Relaxed surfaces of TiZn12S13 (R3)

Miller indices refer to the conventional cell with roughly a = 13.9 Å, c = 9.4 Å. A slab's termination, or an adsorbate's site, needn't be the most stable one. Unless it was free, the lattice is the bulk crystal's, which may come from another functional.

A (52-70) slab with H added as an adsorbate (1 H, 52 S, 4 Ti and 48 Zn atoms, net moment 7 μB), relaxed in r2SCAN with the first 52 atoms held:
105
Lattice="9.3792 0 0 3.1264 28.7395 0 0 0 20.5993" pbc="T T F"
S 8.598 11.025 6.03
S 5.529 2.121 6.115
S 8.627 4.303 6.088
S 2.394 6.557 6.102
S 5.564 8.722 6.093
S 2.39 13.137 6.119
S 5.492 15.289 6.111
S 8.814 17.613 6.087
S 2.462 19.826 6.12
S 5.567 22.017 6.113
S 8.673 24.241 6.088
S 11.775 26.446 6.147
S 5.533 28.642 6.113
Ti 6.471 17.433 6.429
Zn 3.342 1.892 6.591
Zn 6.455 4.104 6.632
Zn 9.598 6.262 6.608
Zn 3.39 8.509 6.608
Zn 6.44 10.732 6.585
Zn 9.583 12.961 6.596
Zn 3.306 15.122 6.595
Zn 9.663 19.631 6.607
Zn 3.394 21.804 6.635
Zn 6.504 23.997 6.614
Zn 9.592 26.218 6.64
Zn 3.358 28.417 6.632
S 2.313 3.358 8.015
Zn 6.283 1.11 8.078
S 8.615 1.116 8.098
Zn 9.359 3.335 8.075
S 5.449 5.515 8.118
Zn 3.109 5.55 8.075
S 8.566 7.648 8.098
Zn 6.233 7.712 8.088
S 2.436 9.948 8.094
Ti 9.377 9.948 8.094
Zn 3.156 12.17 8.106
S 5.489 12.151 8.102
Zn 6.261 14.348 8.109
S 8.603 14.368 8.095
S 2.363 16.578 8.083
Zn 9.409 16.565 8.098
Zn 3.106 18.799 8.12
Zn 6.261 21.026 8.105
S 8.603 21.003 8.095
Zn 9.388 23.21 8.068
S 11.729 23.213 8.092
Zn 3.109 25.428 8.124
S 5.449 25.409 8.072
Zn 6.235 27.606 8.083
S 8.576 27.661 8.093
S 5.439 18.839 8.17
S 5.539 2.224 10.024
S 8.59 4.44 10.01
S 2.336 6.671 9.998
S 5.478 8.862 10.008
S 2.323 13.29 10.002
S 5.456 15.492 10.006
S 8.579 17.716 9.99
S 2.311 19.918 10.032
S 5.438 22.138 10.009
S 8.597 24.313 9.992
S 11.694 26.552 10.021
S 5.446 28.688 10.019
Zn 9.354 0.027 10.096
Ti 3.096 2.268 10.101
Zn 6.246 4.46 10.111
Zn 9.367 6.65 10.113
Zn 3.133 8.879 10.108
Zn 6.21 11.094 10.125
S 8.557 11.117 10.095
Zn 9.351 13.325 10.117
Zn 3.109 15.504 10.089
Zn 6.222 17.718 10.104
Zn 9.349 19.935 10.082
Zn 3.082 22.135 10.072
Zn 6.235 24.364 10.073
Zn 9.33 26.563 10.078
Zn 6.51 0.795 11.506
Zn 3.32 5.312 11.541
Zn 6.476 7.458 11.496
Zn 9.579 9.677 11.534
Zn 3.311 11.887 11.497
Zn 6.443 14.092 11.505
Zn 9.564 16.316 11.488
Zn 3.313 18.49 11.5
Zn 6.36 20.694 11.51
Zn 3.375 25.191 11.509
Zn 6.485 27.314 11.507
Zn 9.549 3.061 11.552
S 5.511 5.497 12.044
S 8.647 7.689 12.048
S 2.386 9.906 12.039
S 8.615 14.354 12.05
S 2.362 16.521 12.026
S 8.554 20.945 11.998
Ti 9.43 23.139 11.969
S 11.79 23.207 12.004
S 5.546 25.345 12.048
S 8.655 27.576 12.038
S 8.677 1.046 12.059
S 2.32 3.385 12.14
S 5.478 12.129 12.055
S 5.477 18.712 12.071
H 8.993 23.804 13.487

A (52-70) slab with H added as an adsorbate (1 H, 52 S, 4 Ti and 48 Zn atoms, net moment 7 μB), relaxed in r2SCAN with the first 52 atoms held:
105
Lattice="9.3792 0 0 3.1264 28.7395 0 0 0 20.5993" pbc="T T F"
S 8.598 11.025 6.03
S 5.529 2.121 6.115
S 8.627 4.303 6.088
S 2.394 6.557 6.102
S 5.564 8.722 6.093
S 2.39 13.137 6.119
S 5.492 15.289 6.111
S 8.814 17.613 6.087
S 2.462 19.826 6.12
S 5.567 22.017 6.113
S 8.673 24.241 6.088
S 11.775 26.446 6.147
S 5.533 28.642 6.113
Ti 6.471 17.433 6.429
Zn 3.342 1.892 6.591
Zn 6.455 4.104 6.632
Zn 9.598 6.262 6.608
Zn 3.39 8.509 6.608
Zn 6.44 10.732 6.585
Zn 9.583 12.961 6.596
Zn 3.306 15.122 6.595
Zn 9.663 19.631 6.607
Zn 3.394 21.804 6.635
Zn 6.504 23.997 6.614
Zn 9.592 26.218 6.64
Zn 3.358 28.417 6.632
S 2.313 3.358 8.015
Zn 6.283 1.11 8.078
S 8.615 1.116 8.098
Zn 9.359 3.335 8.075
S 5.449 5.515 8.118
Zn 3.109 5.55 8.075
S 8.566 7.648 8.098
Zn 6.233 7.712 8.088
S 2.436 9.948 8.094
Ti 9.377 9.948 8.094
Zn 3.156 12.17 8.106
S 5.489 12.151 8.102
Zn 6.261 14.348 8.109
S 8.603 14.368 8.095
S 2.363 16.578 8.083
Zn 9.409 16.565 8.098
Zn 3.106 18.799 8.12
Zn 6.261 21.026 8.105
S 8.603 21.003 8.095
Zn 9.388 23.21 8.068
S 11.729 23.213 8.092
Zn 3.109 25.428 8.124
S 5.449 25.409 8.072
Zn 6.235 27.606 8.083
S 8.576 27.661 8.093
S 5.439 18.839 8.17
S 2.375 0.105 9.983
S 5.557 2.189 10.046
H 3.828 4.156 10.045
S 8.591 4.438 10.004
S 2.326 6.677 10.003
S 5.474 8.853 10.014
S 2.32 13.29 10
S 5.452 15.489 10.004
S 8.576 17.72 9.98
S 2.309 19.924 10.031
S 5.456 22.139 10.019
S 8.596 24.344 9.957
S 11.713 26.571 10.019
Zn 0.02 0.043 10.083
Zn 6.222 4.483 10.148
Zn 9.376 6.663 10.124
Zn 3.126 8.868 10.119
Zn 6.206 11.084 10.125
S 8.556 11.115 10.091
Zn 9.348 13.324 10.117
Zn 3.104 15.502 10.089
Zn 6.222 17.712 10.104
Zn 9.342 19.957 10.111
Zn 3.082 22.145 10.093
Zn 6.241 24.367 10.073
Zn 9.343 26.567 10.071
Ti 3.143 2.531 10.214
Zn 3.432 5.161 11.345
Zn 6.466 27.392 11.44
Zn 6.505 0.727 11.511
Zn 9.47 3.013 11.52
Zn 6.471 7.461 11.52
Zn 9.583 9.681 11.536
Zn 3.31 11.89 11.495
Zn 6.439 14.087 11.502
Zn 9.549 16.318 11.479
Zn 3.293 18.479 11.491
Zn 6.345 20.672 11.515
Zn 3.372 25.201 11.513
Ti 9.507 22.903 11.711
S 2.386 9.915 12.045
S 8.609 14.353 12.048
S 2.346 16.514 12.025
S 11.848 23.212 12.05
S 5.549 25.419 12.013
S 8.633 27.539 12.047
S 8.66 0.997 12.065
S 5.552 5.501 12.115
S 8.648 7.699 12.053
S 5.478 12.126 12.053
S 5.453 18.693 12.07
S 8.522 20.785 12.117
S 2.234 3.299 12.222

A (52-70) slab with H added as an adsorbate (1 H, 52 S, 4 Ti and 48 Zn atoms, net moment 7 μB), relaxed in r2SCAN with the first 52 atoms held:
105
Lattice="9.3792 0 0 3.1264 28.7395 0 0 0 20.5993" pbc="T T F"
S 2.371 3.308 6.03
S 8.708 0.99 6.093
S 5.553 5.448 6.108
S 8.675 7.648 6.11
S 2.415 9.851 6.121
S 5.515 12.077 6.096
S 8.65 14.293 6.107
S 2.388 16.478 6.144
S 5.473 18.665 6.073
S 8.578 20.751 6.076
S 11.863 23.144 6.122
S 5.576 25.304 6.092
S 8.681 27.549 6.112
Ti 9.514 22.904 6.427
Zn 6.536 0.772 6.614
Zn 9.589 3 6.575
Zn 3.365 5.249 6.583
Zn 6.501 7.42 6.629
Zn 9.605 9.64 6.596
Zn 3.345 11.835 6.618
Zn 6.473 14.046 6.617
Zn 9.587 16.264 6.632
Zn 3.312 18.461 6.644
Zn 6.392 20.636 6.596
Zn 3.396 25.142 6.586
Zn 6.508 27.276 6.617
S 8.566 11.102 8.015
Ti 3.124 2.211 8.091
S 5.563 2.211 8.091
Zn 6.283 4.433 8.079
S 8.615 4.413 8.083
S 2.35 6.631 8.09
Zn 9.388 6.611 8.075
Zn 3.156 8.827 8.087
S 5.489 8.841 8.102
Zn 6.233 11.061 8.065
S 2.35 13.266 8.09
Zn 9.388 13.288 8.08
Zn 3.135 15.473 8.117
S 5.476 15.475 8.092
Zn 6.235 17.691 8.061
S 8.576 17.671 8.113
S 2.323 19.923 8.092
Zn 9.362 19.868 8.101
Zn 3.156 22.112 8.106
S 5.489 22.118 8.087
Zn 6.233 24.337 8.11
S 11.702 26.517 8.067
Zn 9.362 26.552 8.11
S 5.439 28.65 8.087
Zn 12.485 28.714 8.097
S 8.566 24.36 8.17
H 3.738 1.339 9.563
S 2.203 3.507 9.931
S 8.59 1.112 9.996
S 5.448 5.544 9.986
S 8.581 7.677 10.013
S 2.403 9.965 10.011
S 5.46 12.201 9.982
S 8.584 14.404 10.003
S 2.318 16.617 10.007
S 5.453 18.812 9.96
S 8.589 21.016 10.012
S 11.714 23.236 10.006
S 5.442 25.425 10.02
S 8.581 27.659 10.021
Zn 9.272 3.352 10.119
Zn 3.104 5.637 10.111
Zn 6.236 7.75 10.099
Ti 9.34 9.997 10.096
Zn 3.118 12.204 10.084
Zn 6.237 14.44 10.092
Zn 9.321 16.629 10.113
Zn 3.104 18.85 10.078
Zn 6.229 21.033 10.083
Zn 9.358 23.248 10.111
Zn 3.092 25.457 10.088
Zn 6.242 1.138 10.165
Zn 6.225 27.646 10.155
Zn 3.365 1.861 11.11
Zn 6.418 4.132 11.499
Zn 9.588 6.291 11.518
Zn 3.367 8.559 11.515
Zn 6.393 10.811 11.521
Zn 9.542 13.022 11.533
Zn 3.251 15.188 11.507
Zn 9.647 19.683 11.52
Zn 3.367 21.857 11.486
Zn 6.476 24.031 11.496
Zn 9.575 26.239 11.494
Zn 3.345 28.445 11.491
Ti 6.487 17.461 11.718
S 2.364 0.007 12.028
S 5.439 2.198 12.031
S 5.539 8.791 12.045
S 2.35 13.199 12.03
S 2.441 19.882 12.041
S 5.538 22.054 12.036
S 11.751 26.482 12.023
S 8.589 4.352 12.072
S 2.378 6.611 12.066
S 8.544 11.099 12.129
S 5.433 15.352 12.055
S 8.818 17.67 12.125
S 8.64 24.269 12.066

A (52-70) slab with H added as an adsorbate (1 H, 52 S, 4 Ti and 48 Zn atoms, net moment 7 μB), relaxed in r2SCAN with the first 52 atoms held:
105
Lattice="9.3792 0 0 3.1264 28.7395 0 0 0 20.5993" pbc="T T F"
S 8.598 11.025 6.03
S 5.529 2.121 6.115
S 8.627 4.303 6.088
S 2.394 6.557 6.102
S 5.564 8.722 6.093
S 2.39 13.137 6.119
S 5.492 15.289 6.111
S 8.814 17.613 6.087
S 2.462 19.826 6.12
S 5.567 22.017 6.113
S 8.673 24.241 6.088
S 11.775 26.446 6.147
S 5.533 28.642 6.113
Ti 6.471 17.433 6.429
Zn 3.342 1.892 6.591
Zn 6.455 4.104 6.632
Zn 9.598 6.262 6.608
Zn 3.39 8.509 6.608
Zn 6.44 10.732 6.585
Zn 9.583 12.961 6.596
Zn 3.306 15.122 6.595
Zn 9.663 19.631 6.607
Zn 3.394 21.804 6.635
Zn 6.504 23.997 6.614
Zn 9.592 26.218 6.64
Zn 3.358 28.417 6.632
S 2.313 3.358 8.015
Zn 6.283 1.11 8.078
S 8.615 1.116 8.098
Zn 9.359 3.335 8.075
S 5.449 5.515 8.118
Zn 3.109 5.55 8.075
S 8.566 7.648 8.098
Zn 6.233 7.712 8.088
S 2.436 9.948 8.094
Ti 9.377 9.948 8.094
Zn 3.156 12.17 8.106
S 5.489 12.151 8.102
Zn 6.261 14.348 8.109
S 8.603 14.368 8.095
S 2.363 16.578 8.083
Zn 9.409 16.565 8.098
Zn 3.106 18.799 8.12
Zn 6.261 21.026 8.105
S 8.603 21.003 8.095
Zn 9.388 23.21 8.068
S 11.729 23.213 8.092
Zn 3.109 25.428 8.124
S 5.449 25.409 8.072
Zn 6.235 27.606 8.083
S 8.576 27.661 8.093
S 5.439 18.839 8.17
S 5.5 2.214 10.034
S 8.615 4.371 10.015
S 2.323 6.671 9.985
S 5.479 8.855 10.01
S 2.323 13.289 10
S 5.454 15.49 10.004
S 8.578 17.72 9.98
S 2.311 19.927 10.031
S 5.458 22.137 10.018
S 8.596 24.357 9.958
S 11.715 26.583 10.015
S 5.453 28.721 10.003
Zn 9.312 0.11 10.129
Ti 3.095 2.254 10.078
Zn 6.312 4.488 10.106
Zn 9.334 6.574 10.122
Zn 3.134 8.867 10.11
Zn 6.209 11.085 10.124
S 8.559 11.117 10.086
Zn 9.352 13.325 10.116
Zn 3.106 15.503 10.089
Zn 6.223 17.714 10.104
Zn 9.345 19.958 10.11
Zn 3.084 22.151 10.094
Zn 6.243 24.367 10.07
Zn 9.352 26.586 10.084
Zn 3.394 5.313 11.463
Zn 6.499 7.458 11.5
Zn 9.584 9.661 11.518
Zn 3.314 11.884 11.494
Zn 6.441 14.089 11.502
Zn 9.553 16.319 11.48
Zn 3.296 18.483 11.49
Zn 6.352 20.673 11.514
Zn 3.36 25.214 11.51
Zn 6.495 27.344 11.515
Zn 6.537 0.816 11.566
Ti 9.501 22.912 11.709
S 2.324 3.37 11.898
S 5.543 5.494 12.04
S 8.664 7.684 12.04
S 2.387 9.908 12.033
S 8.612 14.354 12.046
S 2.35 16.516 12.024
S 11.843 23.217 12.046
S 5.541 25.382 12.028
S 8.653 27.591 12.044
S 8.683 1.082 12.065
S 5.481 12.126 12.051
S 5.457 18.695 12.069
S 8.528 20.788 12.118
Zn 9.209 3.376 12.16
H 8.82 4.253 13.359

A (52-70) slab (52 S, 4 Ti and 48 Zn atoms, net moment 8 μB), relaxed in r2SCAN with the first 52 atoms held:
104
Lattice="9.3792 0 0 3.1264 28.7395 0 0 0 20.5993" pbc="T T F"
S 8.598 11.025 6.03
S 5.529 2.121 6.115
S 8.627 4.303 6.088
S 2.394 6.557 6.102
S 5.564 8.722 6.093
S 2.39 13.137 6.119
S 5.492 15.289 6.111
S 8.814 17.613 6.087
S 2.462 19.826 6.12
S 5.567 22.017 6.113
S 8.673 24.241 6.088
S 11.775 26.446 6.147
S 5.533 28.642 6.113
Ti 6.471 17.433 6.429
Zn 3.342 1.892 6.591
Zn 6.455 4.104 6.632
Zn 9.598 6.262 6.608
Zn 3.39 8.509 6.608
Zn 6.44 10.732 6.585
Zn 9.583 12.961 6.596
Zn 3.306 15.122 6.595
Zn 9.663 19.631 6.607
Zn 3.394 21.804 6.635
Zn 6.504 23.997 6.614
Zn 9.592 26.218 6.64
Zn 3.358 28.417 6.632
S 2.313 3.358 8.015
Zn 6.283 1.11 8.078
S 8.615 1.116 8.098
Zn 9.359 3.335 8.075
S 5.449 5.515 8.118
Zn 3.109 5.55 8.075
S 8.566 7.648 8.098
Zn 6.233 7.712 8.088
S 2.436 9.948 8.094
Ti 9.377 9.948 8.094
Zn 3.156 12.17 8.106
S 5.489 12.151 8.102
Zn 6.261 14.348 8.109
S 8.603 14.368 8.095
S 2.363 16.578 8.083
Zn 9.409 16.565 8.098
Zn 3.106 18.799 8.12
Zn 6.261 21.026 8.105
S 8.603 21.003 8.095
Zn 9.388 23.21 8.068
S 11.729 23.213 8.092
Zn 3.109 25.428 8.124
S 5.449 25.409 8.072
Zn 6.235 27.606 8.083
S 8.576 27.661 8.093
S 5.439 18.839 8.17
S 5.541 2.226 10.025
S 8.591 4.44 10.011
S 2.336 6.671 9.998
S 5.477 8.861 10.008
S 2.32 13.288 10.002
S 5.452 15.489 10.005
S 8.575 17.717 9.981
S 2.305 19.919 10.032
S 5.445 22.134 10.013
S 8.587 24.338 9.96
S 11.699 26.545 10.032
S 5.45 28.692 10.018
Zn 9.357 0.023 10.095
Ti 3.098 2.273 10.101
Zn 6.247 4.463 10.111
Zn 9.367 6.652 10.112
Zn 3.132 8.88 10.107
Zn 6.209 11.095 10.125
S 8.556 11.116 10.095
Zn 9.348 13.326 10.117
Zn 3.105 15.504 10.089
Zn 6.221 17.715 10.105
Zn 9.339 19.953 10.106
Zn 3.072 22.142 10.093
Zn 6.233 24.36 10.071
Zn 9.332 26.568 10.076
Zn 6.519 0.806 11.508
Zn 3.322 5.315 11.541
Zn 6.477 7.459 11.495
Zn 9.579 9.678 11.533
Zn 3.31 11.887 11.496
Zn 6.439 14.09 11.504
Zn 9.551 16.32 11.482
Zn 3.297 18.48 11.494
Zn 6.339 20.68 11.518
Zn 3.38 25.194 11.528
Zn 6.494 27.32 11.498
Zn 9.555 3.062 11.55
Ti 9.551 22.928 11.711
S 5.512 5.498 12.045
S 8.648 7.688 12.049
S 2.385 9.905 12.04
S 8.61 14.353 12.049
S 2.349 16.513 12.026
S 8.663 27.586 12.041
S 8.685 1.047 12.061
S 2.324 3.387 12.143
S 5.476 12.127 12.056
S 5.458 18.695 12.072
S 8.523 20.821 12.089
S 11.886 23.188 12.079
S 5.558 25.356 12.051
